Relaxed structures from a DFT study of TiN (Fm-3m); under a constant hydrostatic pressure of 8 GPa, in tension along [111]

They can include metastable forms, forms that only their symmetry keeps from distorting, and reference structures, such as a clean host or a free molecule. Many lattices were held, and may come from another functional.

The crystal (TiN), relaxed in r2SCAN with its tensile strain held at 1% and its other strains free, under a hydrostatic pressure of 8 GPa:
{"group": "R-3m", "cell": {"a": 2.959, "c": 7.34}, "sites": [["N", "3b", 0, 0, 0.5], ["Ti", "3a", 0, 0, 0]]}

The crystal (TiN), relaxed in r2SCAN with its tensile strain held at 2.5% and its other strains free, under a hydrostatic pressure of 8 GPa:
{"group": "R-3m", "cell": {"a": 2.948, "c": 7.449}, "sites": [["N", "3b", 0, 0, 0.5], ["Ti", "3a", 0, 0, 0]]}

The crystal (TiN), relaxed in r2SCAN with its tensile strain held at 5% and its other strains free, under a hydrostatic pressure of 8 GPa:
{"group": "R-3m", "cell": {"a": 2.931, "c": 7.63}, "sites": [["N", "3b", 0, 0, 0.5], ["Ti", "3a", 0, 0, 0]]}

The crystal (TiN), relaxed in r2SCAN with its tensile strain held at 7.5% and its other strains free, under a hydrostatic pressure of 8 GPa:
{"group": "R-3m", "cell": {"a": 2.916, "c": 7.812}, "sites": [["N", "3b", 0, 0, 0.5], ["Ti", "3a", 0, 0, 0]]}

The crystal (TiN), relaxed in r2SCAN with its tensile strain held at 10% and its other strains free, under a hydrostatic pressure of 8 GPa:
{"group": "R-3m", "cell": {"a": 2.902, "c": 7.994}, "sites": [["N", "3b", 0, 0, 0.5], ["Ti", "3a", 0, 0, 0]]}

The crystal (TiN), relaxed in r2SCAN with its tensile strain held at 12.5% and its other strains free, under a hydrostatic pressure of 8 GPa:
{"group": "R-3m", "cell": {"a": 2.89, "c": 8.175}, "sites": [["N", "3b", 0, 0, 0.5], ["Ti", "3a", 0, 0, 0]]}

The crystal (TiN), relaxed in r2SCAN with its tensile strain held at 15% and its other strains free, under a hydrostatic pressure of 8 GPa:
{"group": "R-3m", "cell": {"a": 2.879, "c": 8.357}, "sites": [["N", "3b", 0, 0, 0.5], ["Ti", "3a", 0, 0, 0]]}

The crystal (TiN), relaxed in r2SCAN with its tensile strain held at 17.5% and its other strains free, under a hydrostatic pressure of 8 GPa:
{"group": "R-3m", "cell": {"a": 2.869, "c": 8.539}, "sites": [["N", "3b", 0, 0, 0.5], ["Ti", "3a", 0, 0, 0]]}

The crystal (TiN), relaxed in r2SCAN with its tensile strain held at 20% and its other strains free, under a hydrostatic pressure of 8 GPa:
{"group": "R-3m", "cell": {"a": 2.861, "c": 8.72}, "sites": [["N", "3b", 0, 0, 0.5], ["Ti", "3a", 0, 0, 0]]}

The crystal (TiN), relaxed in r2SCAN with its tensile strain held at 22.5% and its other strains free, under a hydrostatic pressure of 8 GPa:
{"group": "R-3m", "cell": {"a": 2.854, "c": 8.902}, "sites": [["N", "3b", 0, 0, 0.5], ["Ti", "3a", 0, 0, 0]]}

The crystal (TiN), relaxed in r2SCAN with its tensile strain held at 25% and its other strains free, under a hydrostatic pressure of 8 GPa:
{"group": "R-3m", "cell": {"a": 2.848, "c": 9.084}, "sites": [["N", "3b", 0, 0, 0.5], ["Ti", "3a", 0, 0, 0]]}

The crystal (TiN), relaxed in r2SCAN with its tensile strain held at 27.5% and its other strains free, under a hydrostatic pressure of 8 GPa:
{"group": "R-3m", "cell": {"a": 2.842, "c": 9.265}, "sites": [["N", "3b", 0, 0, 0.5], ["Ti", "3a", 0, 0, 0]]}

The crystal (TiN), relaxed in r2SCAN with its tensile strain held at 30% and its other strains free, under a hydrostatic pressure of 8 GPa:
{"group": "R-3m", "cell": {"a": 2.838, "c": 9.447}, "sites": [["N", "3b", 0, 0, 0.5], ["Ti", "3a", 0, 0, 0]]}

The crystal (TiN), relaxed in r2SCAN with its tensile strain held at 32.5% and its other strains free, under a hydrostatic pressure of 8 GPa:
{"group": "R-3m", "cell": {"a": 2.835, "c": 9.629}, "sites": [["N", "3b", 0, 0, 0.5], ["Ti", "3a", 0, 0, 0]]}

The crystal (TiN), relaxed in r2SCAN with its tensile strain held at 35% and its other strains free, under a hydrostatic pressure of 8 GPa:
{"group": "R-3m", "cell": {"a": 2.831, "c": 9.81}, "sites": [["N", "3b", 0, 0, 0.5], ["Ti", "3a", 0, 0, 0]]}

The crystal (TiN), relaxed in r2SCAN with its tensile strain held at 37.5% and its other strains free, under a hydrostatic pressure of 8 GPa:
{"group": "R-3m", "cell": {"a": 2.827, "c": 9.992}, "sites": [["N", "3b", 0, 0, 0.5], ["Ti", "3a", 0, 0, 0]]}

The crystal (TiN), relaxed in r2SCAN with its tensile strain held at 40% and its other strains free, under a hydrostatic pressure of 8 GPa:
{"group": "R-3m", "cell": {"a": 2.823, "c": 10.174}, "sites": [["N", "3b", 0, 0, 0.5], ["Ti", "3a", 0, 0, 0]]}

The crystal (TiN), relaxed in r2SCAN with its tensile strain held at 45% and its other strains free, under a hydrostatic pressure of 8 GPa:
{"group": "R-3m", "cell": {"a": 2.807, "c": 10.537}, "sites": [["N", "3b", 0, 0, 0.5], ["Ti", "3a", 0, 0, 0]]}

The crystal (TiN), relaxed in r2SCAN with its tensile strain held at 47.5% and its other strains free, under a hydrostatic pressure of 8 GPa:
{"group": "R-3m", "cell": {"a": 2.788, "c": 10.719}, "sites": [["N", "3b", 0, 0, 0.5], ["Ti", "3a", 0, 0, 0]]}

The crystal (TiN), relaxed in r2SCAN with its tensile strain held at 42.5% and its other strains free, under a hydrostatic pressure of 8 GPa:
{"group": "R-3m", "cell": {"a": 2.815, "c": 10.355}, "sites": [["N", "3b", 0, 0, 0.5], ["Ti", "3a", 0, 0, 0]]}

The crystal (TiN), relaxed in PBEsol with its tensile strain held at 1% and its other strains free, under a hydrostatic pressure of 8 GPa:
{"group": "R-3m", "cell": {"a": 2.94, "c": 7.292}, "sites": [["N", "3b", 0, 0, 0.5], ["Ti", "3a", 0, 0, 0]]}

The crystal (TiN), relaxed in PBEsol with its tensile strain held at 2.5% and its other strains free, under a hydrostatic pressure of 8 GPa:
{"group": "R-3m", "cell": {"a": 2.928, "c": 7.401}, "sites": [["N", "3b", 0, 0, 0.5], ["Ti", "3a", 0, 0, 0]]}

The crystal (TiN), relaxed in PBEsol with its tensile strain held at 5% and its other strains free, under a hydrostatic pressure of 8 GPa:
{"group": "R-3m", "cell": {"a": 2.911, "c": 7.581}, "sites": [["N", "3b", 0, 0, 0.5], ["Ti", "3a", 0, 0, 0]]}

The crystal (TiN), relaxed in PBEsol with its tensile strain held at 7.5% and its other strains free, under a hydrostatic pressure of 8 GPa:
{"group": "R-3m", "cell": {"a": 2.894, "c": 7.762}, "sites": [["N", "3b", 0, 0, 0.5], ["Ti", "3a", 0, 0, 0]]}

The crystal (TiN), relaxed in PBEsol with its tensile strain held at 10% and its other strains free, under a hydrostatic pressure of 8 GPa:
{"group": "R-3m", "cell": {"a": 2.88, "c": 7.942}, "sites": [["N", "3b", 0, 0, 0.5], ["Ti", "3a", 0, 0, 0]]}

The crystal (TiN), relaxed in PBEsol with its tensile strain held at 12.5% and its other strains free, under a hydrostatic pressure of 8 GPa:
{"group": "R-3m", "cell": {"a": 2.867, "c": 8.123}, "sites": [["N", "3b", 0, 0, 0.5], ["Ti", "3a", 0, 0, 0]]}

The crystal (TiN), relaxed in PBEsol with its tensile strain held at 15% and its other strains free, under a hydrostatic pressure of 8 GPa:
{"group": "R-3m", "cell": {"a": 2.855, "c": 8.303}, "sites": [["N", "3b", 0, 0, 0.5], ["Ti", "3a", 0, 0, 0]]}

The crystal (TiN), relaxed in PBEsol with its tensile strain held at 17.5% and its other strains free, under a hydrostatic pressure of 8 GPa:
{"group": "R-3m", "cell": {"a": 2.844, "c": 8.484}, "sites": [["N", "3b", 0, 0, 0.5], ["Ti", "3a", 0, 0, 0]]}

The crystal (TiN), relaxed in PBEsol with its tensile strain held at 20% and its other strains free, under a hydrostatic pressure of 8 GPa:
{"group": "R-3m", "cell": {"a": 2.835, "c": 8.664}, "sites": [["N", "3b", 0, 0, 0.5], ["Ti", "3a", 0, 0, 0]]}

The crystal (TiN), relaxed in PBEsol with its tensile strain held at 22.5% and its other strains free, under a hydrostatic pressure of 8 GPa:
{"group": "R-3m", "cell": {"a": 2.827, "c": 8.845}, "sites": [["N", "3b", 0, 0, 0.5], ["Ti", "3a", 0, 0, 0]]}

The crystal (TiN), relaxed in PBEsol with its tensile strain held at 25% and its other strains free, under a hydrostatic pressure of 8 GPa:
{"group": "R-3m", "cell": {"a": 2.82, "c": 9.025}, "sites": [["N", "3b", 0, 0, 0.5], ["Ti", "3a", 0, 0, 0]]}

The crystal (TiN), relaxed in PBEsol with its tensile strain held at 27.5% and its other strains free, under a hydrostatic pressure of 8 GPa:
{"group": "R-3m", "cell": {"a": 2.813, "c": 9.206}, "sites": [["N", "3b", 0, 0, 0.5], ["Ti", "3a", 0, 0, 0]]}

The crystal (TiN), relaxed in PBEsol with its tensile strain held at 30% and its other strains free, under a hydrostatic pressure of 8 GPa:
{"group": "R-3m", "cell": {"a": 2.808, "c": 9.386}, "sites": [["N", "3b", 0, 0, 0.5], ["Ti", "3a", 0, 0, 0]]}

The crystal (TiN), relaxed in PBEsol with its tensile strain held at 32.5% and its other strains free, under a hydrostatic pressure of 8 GPa:
{"group": "R-3m", "cell": {"a": 2.803, "c": 9.567}, "sites": [["N", "3b", 0, 0, 0.5], ["Ti", "3a", 0, 0, 0]]}

The crystal (TiN), relaxed in PBEsol with its tensile strain held at 35% and its other strains free, under a hydrostatic pressure of 8 GPa:
{"group": "R-3m", "cell": {"a": 2.798, "c": 9.747}, "sites": [["N", "3b", 0, 0, 0.5], ["Ti", "3a", 0, 0, 0]]}

The crystal (TiN), relaxed in PBEsol with its tensile strain held at 37.5% and its other strains free, under a hydrostatic pressure of 8 GPa:
{"group": "R-3m", "cell": {"a": 2.792, "c": 9.928}, "sites": [["N", "3b", 0, 0, 0.5], ["Ti", "3a", 0, 0, 0]]}

The crystal (TiN), relaxed in PBEsol with its tensile strain held at 40% and its other strains free, under a hydrostatic pressure of 8 GPa:
{"group": "R-3m", "cell": {"a": 2.787, "c": 10.108}, "sites": [["N", "3b", 0, 0, 0.5], ["Ti", "3a", 0, 0, 0]]}

The crystal (TiN), relaxed in PBEsol with its tensile strain held at 45% and its other strains free, under a hydrostatic pressure of 8 GPa:
{"group": "R-3m", "cell": {"a": 2.762, "c": 10.469}, "sites": [["N", "3b", 0, 0, 0.5], ["Ti", "3a", 0, 0, 0]]}

The crystal (TiN), relaxed in PBEsol with its tensile strain held at 47.5% and its other strains free, under a hydrostatic pressure of 8 GPa:
{"group": "R-3m", "cell": {"a": 2.74, "c": 10.65}, "sites": [["N", "3b", 0, 0, 0.5], ["Ti", "3a", 0, 0, 0]]}

The crystal (TiN), relaxed in PBEsol with its tensile strain held at 42.5% and its other strains free, under a hydrostatic pressure of 8 GPa:
{"group": "R-3m", "cell": {"a": 2.775, "c": 10.289}, "sites": [["N", "3b", 0, 0, 0.5], ["Ti", "3a", 0, 0, 0]]}

The crystal (TiN), relaxed in RPBE with its tensile strain held at 1% and its other strains free, under a hydrostatic pressure of 8 GPa:
{"group": "R-3m", "cell": {"a": 2.985, "c": 7.403}, "sites": [["N", "3b", 0, 0, 0.5], ["Ti", "3a", 0, 0, 0]]}

The crystal (TiN), relaxed in RPBE with its tensile strain held at 2.5% and its other strains free, under a hydrostatic pressure of 8 GPa:
{"group": "R-3m", "cell": {"a": 2.974, "c": 7.513}, "sites": [["N", "3b", 0, 0, 0.5], ["Ti", "3a", 0, 0, 0]]}

The crystal (TiN), relaxed in RPBE with its tensile strain held at 5% and its other strains free, under a hydrostatic pressure of 8 GPa:
{"group": "R-3m", "cell": {"a": 2.957, "c": 7.696}, "sites": [["N", "3b", 0, 0, 0.5], ["Ti", "3a", 0, 0, 0]]}

The crystal (TiN), relaxed in RPBE with its tensile strain held at 7.5% and its other strains free, under a hydrostatic pressure of 8 GPa:
{"group": "R-3m", "cell": {"a": 2.941, "c": 7.879}, "sites": [["N", "3b", 0, 0, 0.5], ["Ti", "3a", 0, 0, 0]]}

The crystal (TiN), relaxed in RPBE with its tensile strain held at 10% and its other strains free, under a hydrostatic pressure of 8 GPa:
{"group": "R-3m", "cell": {"a": 2.927, "c": 8.063}, "sites": [["N", "3b", 0, 0, 0.5], ["Ti", "3a", 0, 0, 0]]}

The crystal (TiN), relaxed in RPBE with its tensile strain held at 12.5% and its other strains free, under a hydrostatic pressure of 8 GPa:
{"group": "R-3m", "cell": {"a": 2.915, "c": 8.246}, "sites": [["N", "3b", 0, 0, 0.5], ["Ti", "3a", 0, 0, 0]]}

The crystal (TiN), relaxed in RPBE with its tensile strain held at 15% and its other strains free, under a hydrostatic pressure of 8 GPa:
{"group": "R-3m", "cell": {"a": 2.904, "c": 8.429}, "sites": [["N", "3b", 0, 0, 0.5], ["Ti", "3a", 0, 0, 0]]}

The crystal (TiN), relaxed in RPBE with its tensile strain held at 17.5% and its other strains free, under a hydrostatic pressure of 8 GPa:
{"group": "R-3m", "cell": {"a": 2.895, "c": 8.612}, "sites": [["N", "3b", 0, 0, 0.5], ["Ti", "3a", 0, 0, 0]]}

The crystal (TiN), relaxed in RPBE with its tensile strain held at 20% and its other strains free, under a hydrostatic pressure of 8 GPa:
{"group": "R-3m", "cell": {"a": 2.887, "c": 8.796}, "sites": [["N", "3b", 0, 0, 0.5], ["Ti", "3a", 0, 0, 0]]}

The crystal (TiN), relaxed in RPBE with its tensile strain held at 22.5% and its other strains free, under a hydrostatic pressure of 8 GPa:
{"group": "R-3m", "cell": {"a": 2.88, "c": 8.979}, "sites": [["N", "3b", 0, 0, 0.5], ["Ti", "3a", 0, 0, 0]]}

The crystal (TiN), relaxed in RPBE with its tensile strain held at 25% and its other strains free, under a hydrostatic pressure of 8 GPa:
{"group": "R-3m", "cell": {"a": 2.873, "c": 9.162}, "sites": [["N", "3b", 0, 0, 0.5], ["Ti", "3a", 0, 0, 0]]}

The crystal (TiN), relaxed in RPBE with its tensile strain held at 27.5% and its other strains free, under a hydrostatic pressure of 8 GPa:
{"group": "R-3m", "cell": {"a": 2.868, "c": 9.345}, "sites": [["N", "3b", 0, 0, 0.5], ["Ti", "3a", 0, 0, 0]]}

The crystal (TiN), relaxed in RPBE with its tensile strain held at 30% and its other strains free, under a hydrostatic pressure of 8 GPa:
{"group": "R-3m", "cell": {"a": 2.865, "c": 9.529}, "sites": [["N", "3b", 0, 0, 0.5], ["Ti", "3a", 0, 0, 0]]}

The crystal (TiN), relaxed in RPBE with its tensile strain held at 32.5% and its other strains free, under a hydrostatic pressure of 8 GPa:
{"group": "R-3m", "cell": {"a": 2.862, "c": 9.712}, "sites": [["N", "3b", 0, 0, 0.5], ["Ti", "3a", 0, 0, 0]]}

The crystal (TiN), relaxed in RPBE with its tensile strain held at 35% and its other strains free, under a hydrostatic pressure of 8 GPa:
{"group": "R-3m", "cell": {"a": 2.858, "c": 9.895}, "sites": [["N", "3b", 0, 0, 0.5], ["Ti", "3a", 0, 0, 0]]}

The crystal (TiN), relaxed in RPBE with its tensile strain held at 37.5% and its other strains free, under a hydrostatic pressure of 8 GPa:
{"group": "R-3m", "cell": {"a": 2.854, "c": 10.078}, "sites": [["N", "3b", 0, 0, 0.5], ["Ti", "3a", 0, 0, 0]]}

The crystal (TiN), relaxed in RPBE with its tensile strain held at 40% and its other strains free, under a hydrostatic pressure of 8 GPa:
{"group": "R-3m", "cell": {"a": 2.85, "c": 10.262}, "sites": [["N", "3b", 0, 0, 0.5], ["Ti", "3a", 0, 0, 0]]}

The crystal (TiN), relaxed in RPBE with its tensile strain held at 45% and its other strains free, under a hydrostatic pressure of 8 GPa:
{"group": "R-3m", "cell": {"a": 2.833, "c": 10.628}, "sites": [["N", "3b", 0, 0, 0.5], ["Ti", "3a", 0, 0, 0]]}

The crystal (TiN), relaxed in RPBE with its tensile strain held at 47.5% and its other strains free, under a hydrostatic pressure of 8 GPa:
{"group": "R-3m", "cell": {"a": 2.814, "c": 10.811}, "sites": [["N", "3b", 0, 0, 0.5], ["Ti", "3a", 0, 0, 0]]}

The crystal (TiN), relaxed in RPBE with its tensile strain held at 42.5% and its other strains free, under a hydrostatic pressure of 8 GPa:
{"group": "R-3m", "cell": {"a": 2.842, "c": 10.445}, "sites": [["N", "3b", 0, 0, 0.5], ["Ti", "3a", 0, 0, 0]]}
